Relaxed structures from a DFT study of an interstitial O2 molecule in amorphous InGaZnO4 of low density (5.53 g/cm³)

They can include metastable forms and reference structures, such as a clean host or a free molecule. Learned potentials proposed many of the starting structures, and made any amorphous part.

A periodic cell (Ga24In24O98Zn24, charge -2), relaxed in HSE06:
170
Lattice="13.1285 0 0 0 13.1285 0 0 0 13.1285" pbc="T T T"
O 7.409 0.195 0.048
Zn 6.124 3.612 0.031
O 2.587 2.087 0.113
O 1.547 12.032 0.073
In 5.23 9.957 0.344
O 11.265 11.583 0.317
O 1.279 7.527 0.383
Zn 0.016 10.706 0.353
Ga 5.672 0.456 0.503
O 0.406 4.178 0.481
O 2.974 5.21 0.673
In 10.01 6.524 0.685
O 6.029 8.14 0.685
Zn 1.184 0.818 0.768
O 3.238 9.705 0.835
Zn 9.939 10.053 0.856
O 5.858 5.277 1.036
O 10.816 8.451 1.006
O 4.939 11.913 0.954
O 12.508 1.043 1.205
Zn 9.371 2.916 1.202
Zn 0.331 5.995 1.184
O 10.601 4.506 1.263
O 8.303 10.862 1.335
Ga 1.994 8.626 1.677
In 2.999 11.682 1.677
Ga 4.253 5.155 2.007
Zn 3.506 1.917 2.056
O 0.498 9.785 2.072
O 5.332 1.187 2.161
O 8.744 6.698 2.295
O 2.266 0.382 2.392
In 6.701 7.211 2.442
Zn 12.095 8.541 2.356
Zn 11.721 1.752 2.868
O 9.8 2.206 2.92
O 3.844 3.598 2.915
O 12.632 6.557 2.858
Zn 11.438 4.778 3.129
O 4.742 6.532 3.157
O 2.258 7.742 3.216
In 7.81 11.069 3.332
O 12.7 3.376 3.351
O 7.287 9.031 3.505
O 3.025 10.743 3.511
Ga 5.839 0.343 3.703
O 5.794 11.602 3.69
O 7.669 0.333 3.846
O 11.137 8.293 4.144
Zn 1.204 0.279 4.151
O 12.243 0.399 4.207
In 9.369 7.005 4.24
Zn 1.271 10.306 4.196
Ga 8.639 1.834 4.26
Ga 3.654 7.513 4.316
O 7.206 6.527 4.444
Ga 12.771 7.341 4.558
Ga 4.46 10.709 4.634
O 9.399 11.099 4.645
O 1.842 1.95 4.753
Ga 0.596 3.274 4.849
O 10.566 5.414 4.768
O 4.71 1.119 4.908
In 3.629 3.081 4.959
O 7.787 3.307 5.004
O 4.739 8.9 4.958
O 0.588 8.803 5.089
Ga 6.908 4.942 5.21
O 1.978 4.447 5.31
O 1.173 11.907 5.286
Zn 10.388 9.62 5.37
O 11.642 0.141 5.504
In 6.806 8.597 5.484
O 5.203 4.471 5.65
Zn 9.599 12.61 5.743
O 9.274 1.408 5.992
O 13.082 6.289 6.027
O 3.169 6.883 6.05
O 8.896 8.195 5.95
O 12.477 3.33 6.204
O 4.5 11.593 6.229
Ga 1.696 5.803 6.456
Ga 4.353 0.421 6.583
O 7.079 10.428 6.618
In 11.409 5.082 6.708
In 11.275 1.79 6.787
O 7.841 5.145 6.811
Ga 8.337 3.289 6.892
Zn 0.443 9.37 6.88
O 11.568 9.901 6.883
O 4.016 2.503 7.063
Ga 1.476 12.178 7.078
O 6.359 7.658 7.336
Ga 5.293 3.791 7.37
O 2.796 0.222 7.536
O 10.039 3.524 7.536
O 1.843 10.453 7.543
Ga 5.793 11.39 7.617
In 8.378 6.938 7.718
In 4.463 7.041 7.714
O 9.54 11.912 7.726
O 5.744 0.117 7.789
O 10.591 6.708 7.824
O 6.808 2.885 7.872
Ga 8.458 10.356 7.854
Zn 11.556 11.674 7.907
O 0.048 12.643 8.163
O 1.649 5.663 8.324
Zn 2.8 1.922 8.519
O 4.717 5.126 8.496
In 11.206 8.63 8.535
O 1.025 2.474 8.721
O 0.228 8.476 8.7
O 9.057 8.846 8.734
O 11.244 1.276 8.785
O 11.97 4.791 8.934
O 3.166 8.077 8.921
Zn 3.074 10.078 8.925
Zn 6.079 1.584 9.1
O 4.87 10.726 9.131
Ga 1.534 7.284 9.23
O 7.352 11.049 9.16
Zn 8.504 12.635 9.419
O 11.619 10.502 9.524
In 10.7 3.046 9.67
In 0.717 4.2 9.735
Ga 10.704 5.952 9.691
O 8.784 6.127 9.667
In 0.015 0.942 9.807
O 4.273 2.416 9.976
Zn 6.211 9.61 10.05
Zn 0.347 10.062 10.049
O 8.718 2.755 10.239
O 6.98 0.447 10.333
In 4.314 4.61 10.465
O 11.08 7.598 10.514
O 2.048 10.722 10.494
Zn 5.541 12.203 10.517
O 6.754 7.984 10.732
O 1.904 0.776 10.853
O 0.927 6.833 10.91
In 8.822 8.027 10.911
O 12.512 2.913 10.95
O 10.435 4.69 11.148
O 2.325 4.194 11.158
In 8.308 4.612 11.22
O 9.339 12.541 11.207
In 10.992 11.127 11.346
O 6.214 4.703 11.387
O 4.154 6.502 11.407
O 12.267 12.913 11.384
Ga 2.296 12.207 11.466
Ga 3.622 1.546 11.555
O 4.077 12.832 11.607
In 8.413 1.417 11.803
Ga 12.611 7.673 11.848
O 6.174 10.705 11.778
O 12.721 9.535 11.905
O 9.328 9.835 11.908
Zn 2.513 6.678 12.294
In 6.057 6.686 12.292
O 8.437 6.501 12.405
In 7.993 11.45 12.471
O 5.157 1.981 12.665
In 11.735 3.919 12.653
O 10.324 1.786 12.833
O 11.947 6.314 12.891
Ga 11.496 0.356 12.984
O 8.023 3.233 12.986
Ga 2.058 3.844 12.985
